Relaxed surfaces of Sc3CrC3 (Cmcm)

Miller indices refer to the conventional cell with roughly a = 8.2 Å, b = 9.7 Å, c = 4.7 Å. A slab's termination, or an adsorbate's site, needn't be the most stable one. Unless it was free, the lattice is the bulk crystal's, which may come from another functional.

A (010) slab (12 C, 4 Cr and 12 Sc atoms), relaxed in RPBE:
28
Lattice="4.7482 0 0 0 8.2582 0 0 0 22.5619" pbc="T T F"
Sc 1.187 0 7.403
C 3.561 0 7.626
C 1.187 2.378 7.592
C 1.187 5.88 7.592
Sc 3.561 2.263 7.72
Sc 3.561 5.995 7.72
Cr 1.187 4.129 8.226
Cr 3.561 0 9.431
C 3.561 1.748 10.063
Sc 1.187 1.817 10.126
C 1.187 4.129 10.058
Sc 1.187 6.441 10.126
C 3.561 6.51 10.063
Sc 3.561 4.129 10.237
Sc 1.187 4.129 12.325
Sc 3.561 1.817 12.436
Sc 3.561 6.441 12.436
C 1.187 1.748 12.499
C 3.561 4.129 12.504
C 1.187 6.51 12.499
Cr 1.187 0 13.13
Cr 3.561 4.129 14.336
Sc 1.187 2.263 14.842
Sc 1.187 5.995 14.842
C 1.187 0 14.936
C 3.561 2.378 14.97
C 3.561 5.88 14.97
Sc 3.561 0 15.159

A (010) slab with C added as an adsorbate (25 C, 8 Cr and 24 Sc atoms), relaxed in RPBE with the first 28 atoms held:
57
Lattice="-9.4963 0 0 -4.7482 -8.2582 0 0 0 22.5619" pbc="T T F"
Sc -8.309 0 6.153
Sc -3.561 0 6.153
C -8.309 -5.88 6.342
C -3.561 -5.88 6.342
C -8.309 -2.378 6.342
C -3.561 -2.378 6.342
C -5.935 0 6.376
C -1.187 0 6.376
Sc -10.683 -5.995 6.47
Sc -5.935 -5.995 6.47
Sc -10.683 -2.263 6.47
Sc -5.935 -2.263 6.47
Cr -8.309 -4.129 6.976
Cr -3.561 -4.129 6.976
Cr -5.935 0 8.181
Cr -1.187 0 8.181
C -10.683 -6.51 8.813
C -5.935 -6.51 8.813
C -8.309 -4.129 8.808
C -3.561 -4.129 8.808
C -5.935 -1.748 8.813
C -1.187 -1.748 8.813
Sc -13.057 -6.441 8.876
Sc -8.309 -6.441 8.876
Sc -8.309 -1.817 8.876
Sc -3.561 -1.817 8.876
Sc -10.683 -4.129 8.987
Sc -5.935 -4.129 8.987
Sc -8.309 -4.129 11.071
Sc -3.561 -4.129 11.059
C -13.057 -6.627 11.197
Sc -10.699 -6.427 11.213
Sc -5.919 -6.427 11.213
Sc -5.919 -1.831 11.213
Sc -1.203 -1.831 11.213
C -3.561 -1.632 11.197
C -8.309 -6.464 11.258
C -10.735 -4.129 11.256
C -5.884 -4.129 11.256
C -8.309 -1.794 11.258
Cr -8.309 -8.203 11.908
Cr -8.309 -0.055 11.908
Cr -11.063 -4.129 13.114
Cr -5.556 -4.129 13.114
C -3.561 -4.129 13.249
Sc -8.309 -5.946 13.627
Sc -8.309 -2.312 13.627
C -8.309 -8.141 13.729
Sc -3.561 -6.161 13.746
C -10.699 -5.893 13.698
C -5.92 -5.893 13.698
C -10.699 -2.365 13.698
C -5.92 -2.365 13.698
Sc -3.561 -2.097 13.746
C -8.309 -0.117 13.729
Sc -5.935 0 13.908
Sc -1.187 0 13.908

A (010) slab with C added as an adsorbate (25 C, 8 Cr and 24 Sc atoms), relaxed in RPBE with the first 28 atoms held:
57
Lattice="-9.4963 0 0 -4.7482 -8.2582 0 0 0 22.5619" pbc="T T F"
Sc -8.309 0 6.153
Sc -3.561 0 6.153
C -8.309 -5.88 6.342
C -3.561 -5.88 6.342
C -8.309 -2.378 6.342
C -3.561 -2.378 6.342
C -5.935 0 6.376
C -1.187 0 6.376
Sc -10.683 -5.995 6.47
Sc -5.935 -5.995 6.47
Sc -10.683 -2.263 6.47
Sc -5.935 -2.263 6.47
Cr -8.309 -4.129 6.976
Cr -3.561 -4.129 6.976
Cr -5.935 0 8.181
Cr -1.187 0 8.181
C -10.683 -6.51 8.813
C -5.935 -6.51 8.813
C -8.309 -4.129 8.808
C -3.561 -4.129 8.808
C -5.935 -1.748 8.813
C -1.187 -1.748 8.813
Sc -13.057 -6.441 8.876
Sc -8.309 -6.441 8.876
Sc -8.309 -1.817 8.876
Sc -3.561 -1.817 8.876
Sc -10.683 -4.129 8.987
Sc -5.935 -4.129 8.987
Sc -10.683 -6.502 11.145
Sc -8.312 -4.115 11.094
Sc -3.558 -4.115 11.094
Sc -1.187 -1.812 11.087
Sc -5.935 -6.414 11.172
C -10.683 -4.151 11.248
Sc -5.935 -1.801 11.204
C -13.079 -6.512 11.25
C -8.287 -6.512 11.25
C -5.935 -4.104 11.258
C -8.359 -1.762 11.303
C -3.511 -1.762 11.303
Cr -8.336 0 11.897
Cr -3.535 0 11.897
Cr -10.683 -4.325 13.063
Cr -5.935 -4.078 13.093
C -10.683 -5.995 13.622
Sc -8.301 -5.962 13.567
Sc -3.569 -5.962 13.567
C -13.045 -8.225 13.692
C -8.322 -8.225 13.692
C -5.935 -2.342 13.74
Sc -8.329 -2.225 13.722
Sc -3.542 -2.225 13.722
C -5.935 -5.785 13.78
Sc -5.935 -0.039 13.905
Sc -5.935 -8.019 14.032
C -10.683 -2.866 14.265
C -1.187 -1.737 14.899

A (010) slab (24 C, 8 Cr and 24 Sc atoms), relaxed in RPBE with the first 28 atoms held:
56
Lattice="-9.4963 0 0 -4.7482 -8.2582 0 0 0 22.5619" pbc="T T F"
Sc -8.309 0 6.153
Sc -3.561 0 6.153
C -8.309 -5.88 6.342
C -3.561 -5.88 6.342
C -8.309 -2.378 6.342
C -3.561 -2.378 6.342
C -5.935 0 6.376
C -1.187 0 6.376
Sc -10.683 -5.995 6.47
Sc -5.935 -5.995 6.47
Sc -10.683 -2.263 6.47
Sc -5.935 -2.263 6.47
Cr -8.309 -4.129 6.976
Cr -3.561 -4.129 6.976
Cr -5.935 0 8.181
Cr -1.187 0 8.181
C -10.683 -6.51 8.813
C -5.935 -6.51 8.813
C -8.309 -4.129 8.808
C -3.561 -4.129 8.808
C -5.935 -1.748 8.813
C -1.187 -1.748 8.813
Sc -13.057 -6.441 8.876
Sc -8.309 -6.441 8.876
Sc -8.309 -1.817 8.876
Sc -3.561 -1.817 8.876
Sc -10.683 -4.129 8.987
Sc -5.935 -4.129 8.987
Sc -8.309 -4.129 11.076
Sc -3.561 -4.129 11.076
C -13.057 -6.51 11.248
C -8.309 -6.511 11.249
Sc -10.683 -6.441 11.187
Sc -5.936 -6.441 11.187
Sc -5.936 -1.817 11.187
Sc -1.187 -1.817 11.187
C -8.309 -1.748 11.249
C -3.561 -1.748 11.248
C -10.683 -4.129 11.255
C -5.936 -4.129 11.255
Cr -8.309 0 11.88
Cr -3.561 0 11.88
Cr -10.684 -4.129 13.086
Cr -5.935 -4.129 13.086
Sc -8.309 -5.996 13.593
Sc -3.561 -5.994 13.593
Sc -8.309 -2.262 13.593
Sc -3.561 -2.265 13.593
C -13.057 -8.257 13.686
C -10.683 -5.88 13.721
C -5.936 -5.88 13.721
C -10.683 -2.378 13.721
C -5.936 -2.378 13.721
C -3.561 -0.001 13.686
Sc -5.935 0 13.908
Sc -1.187 0 13.908

A (010) slab (18 C, 6 Cr and 18 Sc atoms, net moment 3.1 μB), relaxed in r2SCAN:
42
Lattice="4.7142 0 0 0 8.1719 0 0 0 27.3384" pbc="T T F"
Sc 1.179 0 7.396
C 3.536 0 7.609
C 1.179 2.358 7.599
C 1.179 5.814 7.599
Sc 3.536 2.25 7.702
Sc 3.536 5.922 7.702
Cr 1.179 4.086 8.23
Cr 3.536 0 9.389
C 3.536 1.719 10.033
C 1.179 4.086 10.038
C 3.536 6.453 10.033
Sc 1.179 1.787 10.093
Sc 1.179 6.385 10.093
Sc 3.536 4.086 10.197
Sc 1.179 4.086 12.304
C 1.179 1.695 12.421
Sc 3.536 1.793 12.394
C 3.536 4.086 12.44
Sc 3.536 6.378 12.394
C 1.179 6.477 12.421
Cr 1.179 0 13.092
Cr 3.536 4.086 14.246
C 1.179 0 14.898
Sc 1.179 2.293 14.944
C 3.536 2.391 14.918
C 3.536 5.781 14.918
Sc 1.179 5.879 14.944
Sc 3.536 0 15.034
Sc 1.179 0 17.142
Sc 3.536 2.299 17.245
Sc 3.536 5.873 17.245
C 3.536 0 17.301
C 1.179 2.367 17.305
C 1.179 5.804 17.305
Cr 1.179 4.086 17.949
Cr 3.536 0 19.109
Sc 1.179 1.836 19.636
Sc 1.179 6.336 19.636
C 3.536 1.728 19.739
C 1.179 4.086 19.729
C 3.536 6.444 19.739
Sc 3.536 4.086 19.942

A (010) slab with C2Sc6 beyond the crystal's formula (26 C, 8 Cr and 30 Sc atoms, net moment 5.6 μB), relaxed in r2SCAN:
64
Lattice="4.7142 0 0 0 16.3437 0 0 0 27.0007" pbc="T T F"
C 1.179 0 7.509
Sc 3.536 0 7.599
Sc 1.179 2.182 7.65
Sc 1.179 14.162 7.65
Sc 1.179 8.172 9.634
Sc 1.179 0 9.745
C 1.179 2.394 9.795
C 1.179 5.834 9.842
C 3.536 8.172 9.846
C 1.179 10.509 9.842
C 1.179 13.95 9.795
C 3.536 0 9.883
Sc 3.536 5.913 9.938
Sc 3.536 10.431 9.938
Sc 3.536 2.282 9.975
Sc 3.536 14.062 9.975
Cr 1.179 4.135 10.477
Cr 1.179 12.209 10.477
Cr 3.536 8.172 11.633
Cr 3.536 0 11.687
C 3.536 1.741 12.296
C 1.179 4.119 12.285
C 3.536 6.464 12.29
C 3.536 9.88 12.29
C 1.179 12.225 12.285
C 3.536 14.603 12.296
Sc 1.179 1.822 12.365
Sc 1.179 6.406 12.356
Sc 1.179 9.937 12.356
Sc 1.179 14.522 12.365
Sc 3.536 4.112 12.457
Sc 3.536 12.232 12.457
Sc 1.179 4.112 14.544
Sc 1.179 12.232 14.544
Sc 3.536 1.822 14.635
Sc 3.536 6.406 14.645
Sc 3.536 9.937 14.645
Sc 3.536 14.522 14.635
C 1.179 1.741 14.705
C 3.536 4.119 14.716
C 1.179 6.464 14.711
C 1.179 9.88 14.711
C 3.536 12.225 14.716
C 1.179 14.603 14.705
Cr 1.179 0 15.314
Cr 1.179 8.172 15.368
Cr 3.536 4.135 16.524
Cr 3.536 12.209 16.524
Sc 1.179 2.282 17.026
Sc 1.179 14.062 17.026
C 1.179 0 17.118
Sc 1.179 5.913 17.062
Sc 1.179 10.431 17.062
C 3.536 2.394 17.206
C 3.536 5.834 17.159
C 1.179 8.172 17.155
C 3.536 10.509 17.159
C 3.536 13.95 17.206
Sc 3.536 0 17.256
Sc 3.536 8.172 17.367
Sc 1.179 0 19.401
Sc 3.536 2.182 19.351
Sc 3.536 14.162 19.351
C 3.536 0 19.492

A (010) slab with Sc2 beyond the crystal's formula (12 C, 4 Cr and 14 Sc atoms, net moment 3.8 μB), relaxed in r2SCAN:
30
Lattice="4.7142 0 0 0 8.1719 0 0 0 26.9199" pbc="T T F"
Sc 1.179 8.155 7.976
Sc 1.179 4.089 9.516
C 1.179 1.633 9.567
C 1.179 6.531 9.565
Sc 3.536 1.801 9.83
C 3.536 4.084 9.787
Sc 3.536 6.369 9.829
Cr 1.179 0.001 10.531
Cr 3.536 4.085 11.569
C 3.536 2.363 12.222
C 3.536 5.807 12.222
C 1.179 0.001 12.312
Sc 1.179 2.317 12.337
Sc 1.179 5.855 12.335
Sc 3.536 0 12.379
Sc 1.179 0 14.541
Sc 3.536 2.317 14.585
Sc 3.536 5.855 14.583
C 3.536 8.171 14.608
C 1.179 2.364 14.698
C 1.179 5.809 14.698
Cr 1.179 4.087 15.351
Cr 3.536 -0.001 16.389
Sc 1.179 1.803 17.09
C 1.179 4.087 17.133
Sc 1.179 6.371 17.09
C 3.536 1.641 17.355
Sc 3.536 4.083 17.404
C 3.536 6.538 17.353
Sc 3.536 0.017 18.944
